Relaxed structures: P-3m1 TiTe2(0001) on R3m ZrCl2(0001)

3 cells of TiTe2(0001) on 4 of ZrCl2(0001), with [01-10] along [1-210]; the film is strained by +3.5% and +3.5% in the plane and −4.4% along its normal. The learned potential PET-MAD placed the film on the substrate, for up to three pairs of terminations. DFT then relaxed up to 6 Å on each side of the interface, with the rest of the substrate held and the rest of the film rigid, and the same atoms of each slab alone.

The interface (32 Cl, 12 Te, 6 Ti and 16 Zr atoms), relaxed in r2SCAN+rVV10:
66
Lattice="6.7778 0 0 -3.3889 5.8697 0 0 0 50.4" pbc="T T F"
Cl 1.695 0.977 7.237
Cl 5.084 0.977 7.237
Cl 0 3.912 7.237
Cl 3.389 3.912 7.237
Zr -0.001 0 8.955
Zr 3.388 0 8.955
Zr -1.695 2.935 8.955
Zr 1.694 2.935 8.955
Cl 1.695 0.978 10.668
Cl 5.083 0.978 10.668
Cl 0 3.913 10.668
Cl 3.389 3.913 10.668
Cl 0 0 13.692
Cl 3.389 0 13.692
Cl -1.694 2.935 13.692
Cl 1.694 2.935 13.692
Zr 0 1.957 15.406
Zr 3.389 1.957 15.406
Zr -1.694 4.891 15.406
Zr 1.694 4.891 15.406
Cl 0 0 17.12
Cl 3.389 0 17.12
Cl -1.694 2.935 17.12
Cl 1.694 2.935 17.12
Cl 0 1.957 20.166
Cl 3.389 1.957 20.166
Cl -1.694 4.891 20.166
Cl 1.694 4.891 20.166
Zr 1.694 0.978 21.88
Zr 5.083 0.978 21.88
Zr 0 3.913 21.88
Zr 3.389 3.913 21.88
Cl 0 1.957 23.594
Cl 3.389 1.957 23.594
Cl -1.694 4.891 23.594
Cl 1.694 4.891 23.594
Cl 1.7 0.983 26.619
Cl 5.09 0.983 26.62
Cl 0.007 3.916 26.62
Cl 3.397 3.915 26.621
Zr 0.003 0.002 28.333
Zr 3.396 0.003 28.333
Zr -1.686 2.938 28.338
Zr 1.701 2.942 28.334
Cl 1.696 0.983 30.021
Cl 5.088 0.98 30.049
Cl 0.009 3.92 30.047
Cl 3.4 3.914 30.047
Te 2.025 0.903 33.59
Te -1.373 2.862 33.561
Te 2.014 4.818 33.562
Ti -0.246 0.904 35.217
Ti 3.152 2.867 35.224
Ti -0.238 4.811 35.227
Te 4.28 0.907 36.856
Te 0.89 2.861 36.856
Te -2.5 4.822 36.856
Te 2.016 0.903 40.075
Te -1.373 2.859 40.075
Te 2.016 4.816 40.075
Ti -0.242 0.892 41.719
Ti 3.147 2.848 41.719
Ti -0.242 4.805 41.719
Te 4.276 0.904 43.364
Te 0.887 2.86 43.364
Te -2.502 4.817 43.364

The strained slab of P-3m1 TiTe2(0001) alone (12 Te and 6 Ti atoms), relaxed in r2SCAN+rVV10:
18
Lattice="6.7778 0 0 -3.3889 5.8697 0 0 0 23.04" pbc="T T F"
Te 2.02 0.904 6.58
Te -1.369 2.86 6.58
Te 2.02 4.817 6.58
Ti -0.238 0.906 8.232
Ti 3.151 2.863 8.232
Ti -0.238 4.819 8.232
Te 4.281 0.906 9.865
Te 0.892 2.863 9.865
Te -2.497 4.82 9.865
Te 2.022 0.906 13.029
Te -1.367 2.863 13.029
Te 2.022 4.819 13.029
Ti -0.237 0.895 14.674
Ti 3.152 2.852 14.674
Ti -0.237 4.809 14.674
Te 4.282 0.907 16.319
Te 0.893 2.864 16.319
Te -2.496 4.82 16.319
